Relaxed structures from a DFT study of F on O's site in amorphous InGaZnO4

They can include metastable forms and reference structures, such as a clean host or a free molecule. Learned potentials proposed many of the starting structures, and made any amorphous part.

A periodic cell (1 F, 24 Ga, 24 In, 95 O and 24 Zn atoms, charge +1), relaxed in r2SCAN:
168
Lattice="12.9211 0 0 0 12.9211 0 0 0 12.9211" pbc="T T T"
O 3.654 12.273 0.026
O 8.595 8.674 0.145
O 8.304 3.683 0.245
Zn 11.908 5.258 0.168
O 9.025 11.511 0.251
In 3.693 4.673 0.458
O 2.842 6.731 0.459
Ga 9.961 0.118 0.588
O 5.913 7.715 0.587
Ga 4.126 8.133 0.787
O 1.286 11.318 0.836
O 11.539 9.857 0.858
O 6.443 1.47 1.149
O 5.793 4.794 1.118
Ga 9.383 7.266 1.065
O 3.457 2.425 1.296
In 12.338 7.993 1.329
In 7.533 10.109 1.341
O 0.527 2.594 1.407
O 9.565 1.653 1.495
Ga 12.532 11.213 1.474
Ga 7.897 2.475 1.602
O 0.005 5.965 1.614
O 11.477 12.75 1.595
O 3.666 9.662 1.654
O 8.118 6.262 1.915
In 11.471 2.63 2.008
Ga 6.213 6.423 1.987
In 2.986 11.562 2.003
Zn 4.887 1.474 2.348
Ga 2.006 3.148 2.293
Zn 1.738 6.516 2.337
O 2.845 4.822 2.39
O 4.486 7.249 2.602
O 10.484 7.719 2.575
O 1.007 8.469 2.633
O 10.847 4.46 2.758
O 6.083 10.114 2.818
O 3.765 0.105 3.146
Zn 9.102 5.069 3.101
O 8.767 10.249 3.064
O 8.148 3.161 3.291
O 12.522 10.978 3.334
Zn 12.319 5.323 3.611
In 4.161 9.15 3.653
O 4.947 2.761 3.76
Ga 9.764 8.863 3.791
In 11.216 12.582 3.821
O 11.523 1.762 3.937
O 6.199 5.872 3.918
O 9.091 0.248 4.049
Zn 3.956 5.941 3.965
Ga 0.833 9.743 3.954
O 2.506 10.626 3.996
O 1.859 2.715 4.057
O 1.046 6.061 4.206
Ga 7.151 9.784 4.272
Zn 9.561 2.142 4.366
In 6.536 3.858 4.412
O 8.087 8.184 4.43
Ga 3.497 2.972 4.883
O 8.645 5.299 5.017
In 2.918 12.677 5.015
O 0.892 0.198 5.124
Ga 7.434 6.679 5.137
O 3.328 7.653 5.107
In 0.197 2.385 5.329
O 5.469 9.432 5.291
O 10.577 9.444 5.314
Ga 7.834 12.719 5.262
O 12.026 4.301 5.43
O 3.879 4.691 5.425
Ga 1.542 7.259 5.447
O 6.073 0.135 5.482
O 0.526 8.809 5.582
O 7.725 10.856 5.699
O 11.239 12.314 5.868
O 3.551 1.555 6.068
O 9.535 2.713 6.183
O 6.397 3.423 6.378
In 10.127 4.711 6.477
In 9.759 11.034 6.479
Zn 4.712 7.986 6.565
Ga 12.877 12.591 6.642
O 6.55 6.903 6.742
In 5.585 11.152 6.658
O 3.533 11.598 6.677
O 1.603 3.551 6.922
In 11.737 8.522 6.883
In 5.658 1.577 6.993
Zn 0.099 4.886 7.018
O 10.513 6.838 6.983
O 8.631 12.849 6.985
O 1.288 6.448 7.144
O 0.023 1.425 7.25
In 3.048 5.079 7.273
Zn 6.689 5.021 7.413
Ga 9.07 1.637 7.547
O 0.441 11.156 7.641
Zn 2.338 1.933 7.749
Zn 2.269 10.708 7.742
O 3.976 6.818 7.955
O 5.467 9.543 8.025
O 10.695 10.075 8.031
O 8.606 5.1 8.068
O 11.555 4.302 8.179
O 5.779 12.59 8.229
Zn 6.701 8.109 8.396
O 4.332 2.022 8.526
Ga 9.421 6.73 8.507
O 7.528 1.974 8.55
Zn 12.05 2.378 8.612
Zn 1.687 7.674 8.71
O 2.758 9.253 8.838
O 10.329 1.486 8.851
O 12.729 8.356 8.911
O 8.471 8.25 8.963
O 2.112 0.516 9.109
O 6.003 4.858 9.174
Zn 7.353 0.117 9.256
O 3.126 4.38 9.273
In 12.387 10.415 9.431
In 4.159 0.128 9.524
Zn 9.401 9.831 9.486
Zn 7.937 3.757 9.554
Ga 4.412 9.476 9.599
In 4.5 6.248 9.919
O 10.465 6.372 9.929
O 8.938 11.818 9.891
Ga 11.264 4.649 10.025
O 11.945 12.478 9.95
In 4.846 3.312 10.078
Ga 10.276 0.233 10.156
O 5.582 8.084 10.235
Ga 0.796 0.01 10.297
O 12.753 3.143 10.27
O 2.297 6.641 10.367
O 4.153 11.125 10.447
O 9.688 3.757 10.523
In 1.45 4.583 10.487
O 1.131 11.112 10.532
O 10.835 9.559 10.799
In 11.778 7.604 10.919
O 6.575 12.855 11.11
O 4.375 1.53 11.213
O 6.739 3.136 11.173
O 12.587 5.559 11.155
O 4.794 4.956 11.602
Zn 7.932 11.567 11.57
F 7.456 6.141 11.725
O 9.913 1.021 11.827
O 0.959 0.881 11.89
Ga 2.03 7.561 11.927
Zn 6.783 8.228 11.878
O 3.367 8.882 11.961
In 2.388 10.705 12.042
Zn 5.245 11.61 12.043
Zn 6.218 1.509 12.144
Ga 9.683 2.939 12.135
O 2.145 3.62 12.187
O 0.399 8.257 12.221
Zn 0.166 2.636 12.262
O 6.614 10.297 12.336
Ga 6.697 4.591 12.391
In 2.816 1.417 12.553
Zn 10.117 9.873 12.561
O 11.324 3.389 12.893
O 10.828 6.933 12.892

A periodic cell (1 F, 24 Ga, 24 In, 95 O and 24 Zn atoms, charge +1), relaxed in HSE06:
168
Lattice="12.9211 0 0 0 12.9211 0 0 0 12.9211" pbc="T T T"
O 3.644 12.26 0.019
O 8.292 3.655 0.233
Zn 11.9 5.274 0.155
O 8.59 8.691 0.17
O 9.037 11.522 0.256
In 3.682 4.684 0.45
O 2.833 6.732 0.467
Ga 9.977 0.125 0.589
O 5.877 7.687 0.573
Ga 4.109 8.131 0.81
O 1.291 11.315 0.847
O 11.556 9.855 0.853
O 5.776 4.794 1.1
Ga 9.37 7.273 1.068
O 6.445 1.471 1.152
O 3.44 2.399 1.293
In 12.322 7.991 1.331
O 0.516 2.599 1.412
In 7.561 10.14 1.354
O 9.577 1.655 1.5
Ga 12.538 11.205 1.486
Ga 7.904 2.463 1.605
O 12.894 5.971 1.625
O 11.479 12.735 1.597
O 3.679 9.656 1.69
O 8.109 6.258 1.906
In 11.471 2.649 2.013
Ga 6.205 6.414 1.978
In 2.987 11.546 2.005
Ga 2.004 3.136 2.287
Zn 1.712 6.504 2.332
Zn 4.879 1.47 2.352
O 2.832 4.812 2.37
O 4.498 7.247 2.619
O 10.47 7.726 2.571
O 0.977 8.47 2.633
O 10.835 4.445 2.788
O 6.108 10.114 2.809
O 3.771 0.077 3.146
Zn 9.088 5.067 3.106
O 8.78 10.252 3.078
O 8.132 3.158 3.292
O 12.523 10.987 3.341
Zn 12.312 5.327 3.626
In 4.167 9.152 3.668
O 4.925 2.765 3.76
Ga 9.754 8.854 3.797
In 11.213 12.592 3.806
O 11.535 1.758 3.928
O 6.212 5.844 3.913
Zn 3.954 5.938 3.973
Ga 0.826 9.741 3.953
O 2.498 10.616 3.993
O 9.101 0.256 4.055
O 1.853 2.722 4.056
O 1.049 6.07 4.209
Ga 7.156 9.788 4.271
Zn 9.572 2.151 4.372
In 6.518 3.838 4.404
O 8.073 8.18 4.42
Ga 3.483 2.975 4.892
O 8.668 5.316 5.026
In 2.922 12.68 5.007
O 0.916 0.212 5.14
Ga 7.435 6.671 5.129
O 3.327 7.662 5.111
In 0.198 2.383 5.324
O 10.564 9.41 5.327
O 5.472 9.452 5.282
Ga 7.856 12.715 5.271
O 12.027 4.292 5.437
O 3.861 4.691 5.436
Ga 1.544 7.263 5.45
O 6.103 0.141 5.507
O 0.515 8.803 5.583
O 7.739 10.856 5.695
O 11.259 12.275 5.834
O 3.565 1.553 6.064
O 9.537 2.716 6.194
O 6.393 3.421 6.366
In 10.129 4.709 6.484
In 9.777 11.021 6.461
Zn 4.715 7.984 6.564
In 5.588 11.162 6.649
O 3.545 11.587 6.641
Ga 12.873 12.601 6.632
O 6.551 6.901 6.73
O 1.613 3.545 6.922
In 11.734 8.514 6.888
In 5.665 1.582 6.995
Zn 0.106 4.877 7.014
O 10.535 6.827 6.999
O 8.671 12.836 6.977
O 1.295 6.446 7.142
O 12.904 1.434 7.227
In 3.04 5.082 7.281
Zn 6.692 5.018 7.414
Ga 9.087 1.623 7.547
Zn 2.366 1.938 7.749
Zn 2.267 10.714 7.708
O 0.445 11.188 7.654
O 3.983 6.803 7.958
O 5.488 9.548 8.004
O 10.705 10.081 8.02
O 8.61 5.101 8.072
O 11.556 4.309 8.182
O 5.77 12.59 8.228
Zn 6.713 8.11 8.388
O 4.352 2.023 8.529
O 7.543 1.961 8.538
Ga 9.431 6.724 8.511
Zn 12.044 2.388 8.611
Zn 1.686 7.679 8.718
O 2.773 9.255 8.795
O 10.33 1.478 8.862
O 8.485 8.249 8.945
O 12.729 8.371 8.908
O 2.126 0.515 9.107
O 5.983 4.859 9.167
Zn 7.346 0.112 9.259
O 3.104 4.375 9.273
In 12.391 10.419 9.424
In 4.166 0.138 9.529
Zn 9.418 9.832 9.476
Zn 7.945 3.744 9.555
Ga 4.418 9.491 9.557
In 4.5 6.253 9.917
O 10.476 6.375 9.931
O 8.939 11.823 9.906
Ga 11.271 4.652 10.025
O 11.952 12.473 9.961
In 4.832 3.325 10.075
Ga 10.285 0.227 10.162
O 5.56 8.098 10.226
Ga 0.807 0.002 10.288
O 12.764 3.156 10.268
O 2.303 6.649 10.378
O 4.157 11.125 10.424
O 9.698 3.757 10.528
In 1.454 4.589 10.504
O 1.13 11.107 10.535
O 10.842 9.558 10.797
In 11.773 7.606 10.92
O 6.564 12.861 11.114
O 4.364 1.538 11.207
O 6.719 3.146 11.164
O 12.59 5.561 11.15
O 4.772 4.958 11.592
Zn 7.931 11.597 11.59
F 7.44 6.132 11.724
O 9.926 1.022 11.831
O 0.98 0.885 11.871
Ga 2.024 7.566 11.937
Zn 6.744 8.263 11.894
O 3.331 8.901 12.006
In 2.375 10.719 12.046
Zn 5.238 11.595 12.028
Zn 6.211 1.52 12.143
Ga 9.692 2.94 12.137
O 2.145 3.627 12.195
O 0.383 8.226 12.225
Zn 0.168 2.632 12.262
Ga 6.687 4.589 12.386
O 6.626 10.311 12.358
In 2.821 1.412 12.548
Zn 10.126 9.866 12.568
O 11.324 3.395 12.899
O 10.811 6.944 12.891

A periodic cell (1 F, 24 Ga, 24 In, 95 O and 24 Zn atoms, charge -1), relaxed in r2SCAN:
168
Lattice="12.9211 0 0 0 12.9211 0 0 0 12.9211" pbc="T T T"
O 10.888 6.881 0.009
O 6.561 10.476 0.032
O 8.325 3.583 0.13
O 9.139 11.574 0.057
O 3.644 12.273 0.082
Ga 10.086 0.164 0.351
In 3.677 4.625 0.379
O 3 6.666 0.393
O 8.674 8.847 0.524
Zn 11.701 5.155 0.601
O 5.878 7.638 0.771
O 11.695 9.85 0.77
O 1.381 11.178 0.916
O 5.847 4.625 0.976
Ga 4.101 8.172 1.043
O 6.444 1.413 1.118
Ga 9.517 7.356 1.168
O 3.499 2.393 1.255
In 12.489 8.008 1.282
O 9.59 1.572 1.411
O 0.568 2.515 1.398
O 11.552 12.791 1.435
Ga 7.932 2.389 1.51
Ga 12.595 11.242 1.467
In 7.93 10.63 1.622
O 0.134 6.009 1.669
Ga 6.507 6.189 1.706
O 8.348 6.101 1.779
In 11.523 2.38 1.973
O 4.221 9.756 2.049
In 3.091 11.472 2.05
Zn 4.899 1.427 2.348
Ga 2.046 3.074 2.273
O 2.875 4.735 2.339
O 11.029 4.399 2.492
Zn 1.865 6.554 2.457
O 10.621 7.724 2.669
O 1.055 8.547 2.691
O 3.784 7.291 2.799
Zn 9.275 4.892 3
O 9.594 10.593 2.973
O 3.735 0.106 3.179
O 8.191 3.142 3.175
O 12.482 11.026 3.313
O 6.867 11.164 3.335
Zn 12.415 5.287 3.598
O 6.168 5.842 3.556
O 4.968 2.795 3.705
In 10.817 12.31 3.66
Zn 4.038 5.692 3.808
Ga 9.893 8.973 3.787
O 8.857 0.281 3.854
O 11.438 1.575 3.898
O 1.864 2.698 4.042
O 7.997 8.298 3.969
In 3.699 9.027 3.978
Ga 0.676 9.771 4.024
O 2.353 10.666 4.088
In 6.617 3.847 4.343
O 1.107 6.043 4.292
Zn 9.521 2.014 4.37
Ga 6.945 9.723 4.454
O 8.634 5.343 4.801
Ga 7.415 6.723 4.769
Ga 3.519 2.94 4.863
Ga 7.565 12.424 4.867
In 2.991 12.639 5.104
O 0.987 0.207 5.215
O 5.332 9.42 5.246
In 0.156 2.279 5.257
O 11.945 4.29 5.33
O 3.866 4.676 5.4
O 10.358 9.362 5.483
O 5.913 12.885 5.498
Ga 1.431 7.262 5.575
O 3.172 7.8 5.57
O 0.297 8.741 5.572
O 11.171 12.137 5.714
O 7.645 10.686 5.881
O 3.612 1.56 6.058
O 9.413 2.791 6.08
O 6.377 3.404 6.291
O 6.441 6.754 6.283
In 10.033 4.767 6.42
Ga 12.757 12.562 6.543
In 9.639 11.081 6.59
Zn 4.86 7.893 6.736
O 8.538 12.901 6.651
O 1.55 3.478 6.836
In 5.573 11.07 6.797
O 3.517 11.532 6.804
In 5.741 1.506 6.948
Zn 0.055 4.795 6.927
O 10.291 6.845 6.99
In 11.583 8.484 6.992
O 12.571 1.401 7.097
In 2.986 5.076 7.234
O 1.191 6.377 7.237
Zn 6.597 5.092 7.29
Ga 8.997 1.595 7.375
O 0.322 11.138 7.584
Zn 2.453 2.01 7.765
Zn 2.159 10.819 7.936
O 8.531 5.057 7.988
O 3.982 6.71 8.02
O 11.485 4.297 8.114
O 5.599 9.383 8.102
O 10.535 10.048 8.146
O 5.807 12.516 8.294
O 7.465 1.914 8.425
Ga 8.941 6.901 8.39
O 4.404 1.931 8.483
Zn 11.97 2.408 8.586
O 10.198 1.594 8.745
Zn 1.686 7.65 8.765
O 12.721 8.393 8.909
O 2.743 9.257 8.893
O 2.131 0.502 8.976
O 5.967 4.788 9.078
Zn 7.073 8.362 9.108
O 3.001 4.19 9.165
Zn 7.344 0.135 9.327
Zn 7.84 3.701 9.387
In 4.146 0.053 9.507
In 12.368 10.496 9.453
Ga 4.424 9.445 9.594
Ga 10.891 4.96 9.741
Zn 9.381 9.855 9.666
O 10.2 6.667 9.798
O 8.944 11.968 9.799
O 11.932 12.579 9.881
Ga 10.252 0.317 10.021
In 4.791 3.255 10.002
In 4.565 6.236 9.95
O 0.23 2.486 10.131
Ga 0.728 0.361 10.199
O 9.583 3.863 10.428
In 1.351 4.445 10.376
O 2.349 6.59 10.386
O 5.42 8.095 10.449
O 1.169 11.298 10.377
O 4.185 11.074 10.515
O 7.791 9.475 10.63
O 12.45 5.424 10.682
O 10.949 9.558 10.847
In 11.794 7.55 10.857
O 6.725 3 11.045
O 6.567 12.742 11.146
O 4.348 1.473 11.175
O 4.78 4.82 11.517
Zn 7.823 11.286 11.462
O 10.013 1.142 11.687
F 7.386 6.068 11.756
Ga 2.149 7.548 11.945
O 0.993 0.706 12.003
Ga 9.759 3.007 12.013
In 2.312 10.845 11.96
Zn 6.201 1.423 12.108
O 2.087 3.595 12.143
Zn 0.22 2.546 12.25
Ga 6.718 4.442 12.236
O 0.435 8.076 12.164
Zn 6.858 8.575 12.211
Zn 5.245 11.582 12.178
O 3.238 9.023 12.36
In 2.832 1.355 12.56
Zn 10.173 9.861 12.581
O 11.402 3.356 12.819

A periodic cell (1 F, 24 Ga, 24 In, 95 O and 24 Zn atoms, charge -1), relaxed in HSE06:
168
Lattice="12.9211 0 0 0 12.9211 0 0 0 12.9211" pbc="T T T"
O 10.881 6.885 0.017
O 8.315 3.561 0.118
O 6.577 10.502 0.054
O 9.157 11.582 0.065
O 3.642 12.267 0.08
Ga 10.104 0.17 0.357
In 3.66 4.635 0.361
O 3.007 6.669 0.396
O 8.685 8.861 0.537
Zn 11.681 5.161 0.63
O 5.874 7.644 0.781
O 11.72 9.845 0.767
O 1.389 11.199 0.927
O 5.829 4.643 0.952
O 6.444 1.425 1.116
Ga 4.095 8.167 1.058
O 3.477 2.38 1.25
Ga 9.516 7.363 1.173
In 12.483 8 1.275
O 9.6 1.573 1.416
O 0.55 2.539 1.408
O 11.553 12.778 1.444
Ga 7.939 2.382 1.509
Ga 12.604 11.237 1.475
In 7.955 10.647 1.628
O 0.117 6.015 1.692
Ga 6.506 6.188 1.697
O 8.343 6.107 1.769
In 11.518 2.397 1.983
O 4.208 9.751 2.057
In 3.095 11.465 2.052
Zn 4.889 1.441 2.347
Ga 2.041 3.072 2.269
O 2.869 4.731 2.319
O 11.014 4.398 2.505
Zn 1.852 6.562 2.477
O 10.612 7.729 2.67
O 1.029 8.544 2.686
O 3.772 7.296 2.821
Zn 9.256 4.895 3.001
O 9.606 10.59 2.981
O 3.746 0.089 3.176
O 8.18 3.137 3.175
O 12.486 11.025 3.315
O 6.9 11.168 3.336
O 6.176 5.822 3.547
Zn 12.408 5.3 3.612
O 4.948 2.816 3.702
In 10.832 12.309 3.658
Zn 4.043 5.657 3.775
Ga 9.887 8.969 3.793
O 8.885 0.276 3.871
O 11.452 1.578 3.893
O 1.861 2.697 4.038
O 7.993 8.295 3.981
In 3.705 9.037 3.989
Ga 0.674 9.764 4.02
O 2.347 10.659 4.073
In 6.61 3.832 4.336
O 1.106 6.059 4.308
Zn 9.539 2.013 4.378
Ga 6.958 9.73 4.454
O 8.637 5.349 4.806
Ga 7.41 6.716 4.768
Ga 3.507 2.946 4.875
Ga 7.597 12.423 4.883
In 2.983 12.659 5.082
O 0.996 0.219 5.229
O 5.344 9.434 5.229
In 0.159 2.28 5.258
O 11.938 4.288 5.328
O 3.835 4.684 5.4
O 10.348 9.338 5.491
O 5.958 12.904 5.52
Ga 1.434 7.276 5.585
O 3.15 7.869 5.6
O 0.288 8.745 5.578
O 11.193 12.1 5.698
O 7.658 10.692 5.88
O 3.62 1.56 6.056
O 9.406 2.789 6.088
O 6.361 3.406 6.275
O 6.432 6.751 6.272
In 10.028 4.761 6.426
Ga 12.756 12.566 6.541
In 9.66 11.064 6.58
Zn 4.855 7.891 6.739
O 3.531 11.513 6.727
O 8.585 12.882 6.66
O 1.545 3.467 6.829
In 5.579 11.079 6.78
Zn 0.05 4.791 6.92
In 5.741 1.515 6.952
O 10.306 6.832 7
In 11.573 8.477 6.996
O 12.533 1.402 7.072
In 2.97 5.07 7.235
O 1.194 6.371 7.234
Zn 6.594 5.091 7.287
Ga 9.012 1.583 7.378
O 0.342 11.157 7.592
Zn 2.468 2.022 7.792
Zn 2.172 10.731 7.787
O 8.529 5.057 7.985
O 3.985 6.68 8.015
O 11.479 4.294 8.108
O 5.586 9.399 8.084
O 10.543 10.05 8.142
O 5.781 12.505 8.294
O 7.469 1.898 8.408
Ga 8.95 6.896 8.392
O 4.42 1.926 8.491
Zn 11.974 2.401 8.586
O 10.195 1.596 8.759
Zn 1.679 7.637 8.776
O 12.718 8.4 8.902
O 2.737 9.253 8.859
O 2.143 0.518 9.017
O 2.973 4.157 9.149
O 5.955 4.785 9.075
Zn 7.06 8.376 9.122
Zn 7.333 0.116 9.314
Zn 7.843 3.693 9.384
In 12.386 10.495 9.446
In 4.145 0.057 9.521
Ga 4.41 9.455 9.569
Ga 10.899 4.958 9.735
Zn 9.396 9.87 9.681
O 10.209 6.662 9.8
O 8.948 11.979 9.815
In 4.571 6.242 9.943
O 11.938 12.579 9.86
Ga 10.263 0.317 10.027
In 4.78 3.263 9.997
O 0.224 2.508 10.136
Ga 0.735 0.329 10.22
O 9.592 3.864 10.43
In 1.348 4.432 10.376
O 2.363 6.591 10.389
O 5.393 8.103 10.421
O 4.172 11.071 10.508
O 1.127 11.292 10.45
O 12.465 5.436 10.645
O 7.794 9.487 10.64
In 11.797 7.548 10.847
O 10.966 9.555 10.845
O 6.709 3.006 11.037
O 6.556 12.741 11.142
O 4.34 1.48 11.175
O 4.759 4.82 11.501
Zn 7.831 11.303 11.475
O 10.033 1.143 11.694
F 7.381 6.049 11.744
Ga 2.15 7.54 11.949
O 0.998 0.729 12.007
Ga 9.765 3.009 12.011
In 2.315 10.841 11.982
Zn 6.199 1.426 12.1
O 2.083 3.61 12.145
Ga 6.708 4.435 12.229
O 0.429 8.03 12.165
Zn 6.883 8.61 12.248
Zn 5.244 11.571 12.168
Zn 0.217 2.557 12.253
O 3.215 9.022 12.377
In 2.836 1.347 12.555
Zn 10.196 9.867 12.587
O 11.393 3.366 12.827

A periodic cell (24 Ga, 24 In, 96 O and 24 Zn atoms), relaxed in r2SCAN:
168
Lattice="12.9211 0 0 0 12.9211 0 0 0 12.9211" pbc="T T T"
O 10.87 6.939 0.031
O 9.16 11.643 0.058
O 3.636 12.31 0.059
O 8.317 3.657 0.151
O 6.57 10.631 0.157
Ga 10.132 0.216 0.333
In 3.677 4.657 0.408
O 3.02 6.68 0.351
Zn 11.71 5.204 0.589
O 8.7 8.947 0.649
O 5.913 7.598 0.69
O 11.7 9.904 0.771
Ga 4.132 8.184 0.991
O 1.384 11.223 0.961
O 6.454 1.466 1.111
O 5.856 4.621 1.1
Ga 9.549 7.437 1.239
O 3.508 2.425 1.258
In 12.508 8.064 1.288
O 9.607 1.644 1.367
O 0.587 2.564 1.352
O 11.573 12.854 1.445
Ga 7.948 2.411 1.548
Ga 12.591 11.29 1.494
O 0.144 6.056 1.646
O 8.359 6.143 1.73
In 7.982 10.802 1.691
Ga 6.513 6.227 1.772
In 11.554 2.414 1.958
O 4.273 9.772 1.998
In 3.143 11.492 2.026
Zn 4.901 1.452 2.341
Ga 2.045 3.115 2.269
O 2.869 4.77 2.359
Zn 1.887 6.574 2.426
O 11.052 4.429 2.498
O 3.86 7.307 2.727
O 10.671 7.783 2.71
O 1.107 8.569 2.672
Zn 9.287 4.929 2.969
O 9.636 10.672 3.013
O 3.737 0.138 3.152
O 8.169 3.203 3.189
O 12.484 11.038 3.339
O 6.875 11.211 3.394
Zn 12.45 5.305 3.58
O 6.223 5.918 3.613
O 4.974 2.765 3.732
In 10.838 12.355 3.718
O 8.841 0.32 3.829
Ga 9.937 9.044 3.813
O 11.427 1.604 3.881
In 3.761 9.044 3.925
O 1.845 2.721 4.041
Zn 3.978 5.872 3.962
O 8.062 8.35 3.993
Ga 0.735 9.803 3.995
O 2.415 10.675 4.056
Zn 9.493 2.048 4.341
In 6.555 3.903 4.347
O 1.122 6.078 4.272
Ga 6.988 9.752 4.492
O 8.764 5.417 4.781
Ga 7.52 6.762 4.806
Ga 3.504 2.956 4.852
Ga 7.564 12.477 4.889
In 2.968 12.672 5.052
O 0.939 0.177 5.15
In 0.135 2.26 5.222
O 5.354 9.43 5.24
O 12.051 4.248 5.325
O 3.913 4.667 5.401
O 3.285 7.649 5.424
O 5.9 0.023 5.492
O 10.415 9.461 5.495
Ga 1.491 7.274 5.563
O 0.434 8.809 5.582
O 11.126 12.271 5.788
O 7.641 10.737 5.918
O 3.558 1.569 6.048
O 9.471 2.796 6.059
O 6.41 3.453 6.308
In 10.146 4.743 6.34
O 6.545 6.8 6.311
Ga 12.766 12.576 6.555
O 8.504 0.031 6.658
Zn 4.943 7.93 6.703
In 9.618 11.128 6.66
O 3.496 11.555 6.732
In 5.554 11.132 6.773
In 5.706 1.56 6.938
Zn 0.112 4.822 6.947
O 10.622 6.804 6.892
O 1.636 3.558 6.964
In 11.681 8.617 6.955
O 12.811 1.427 7.155
O 1.262 6.41 7.229
In 3.065 5.089 7.257
Zn 6.637 5.147 7.318
Ga 9.002 1.638 7.366
O 0.301 11.132 7.577
Zn 2.354 1.922 7.724
Zn 2.134 10.756 7.748
O 8.621 5.116 7.888
O 4.163 6.676 7.949
O 11.529 4.308 8.117
O 5.43 9.483 8.092
Ga 9.303 6.82 8.23
O 10.615 10.137 8.155
O 8.385 8.354 8.346
O 5.777 12.586 8.267
O 7.483 1.973 8.432
O 4.349 1.981 8.47
Zn 12.037 2.416 8.59
O 10.253 1.615 8.697
Zn 1.555 7.651 8.788
O 2.607 9.249 8.809
O 12.658 8.402 8.933
O 2.123 0.471 9.02
O 6.136 4.805 9.16
Zn 7.345 0.158 9.276
O 3.204 4.401 9.299
Zn 6.789 8.608 9.29
Zn 7.911 3.741 9.361
In 4.149 0.08 9.523
In 12.308 10.502 9.469
Ga 4.237 9.457 9.565
Zn 9.338 9.601 9.594
Ga 10.992 4.921 9.783
O 10.22 6.612 9.829
O 8.923 12.011 9.771
In 4.515 6.197 9.93
O 11.928 12.614 9.857
Ga 10.24 0.343 9.987
In 4.89 3.244 9.99
O 0.236 2.712 10.145
Ga 0.752 0.212 10.234
O 9.592 3.896 10.437
In 1.412 4.513 10.379
O 2.323 6.657 10.372
O 5.237 8.107 10.414
O 4.091 11.078 10.51
O 1.073 11.24 10.477
O 12.489 5.487 10.745
O 7.755 9.498 10.805
O 10.874 9.531 10.848
In 11.779 7.569 10.899
O 6.758 2.879 11.09
O 6.498 12.688 11.07
O 4.346 1.5 11.178
Zn 7.874 11.354 11.438
O 4.954 4.847 11.595
O 10.026 1.18 11.662
Ga 2.133 7.585 11.945
O 0.972 0.769 11.972
Ga 9.753 3.027 12.02
In 2.286 10.858 12.014
Zn 6.163 1.292 12.125
O 2.159 3.645 12.137
Zn 5.214 11.533 12.142
Zn 0.205 2.613 12.188
O 0.435 8.14 12.176
Ga 6.598 4.163 12.391
Zn 6.955 8.781 12.446
O 3.237 9.047 12.362
In 2.812 1.411 12.553
Zn 10.17 9.916 12.585
O 11.387 3.407 12.815
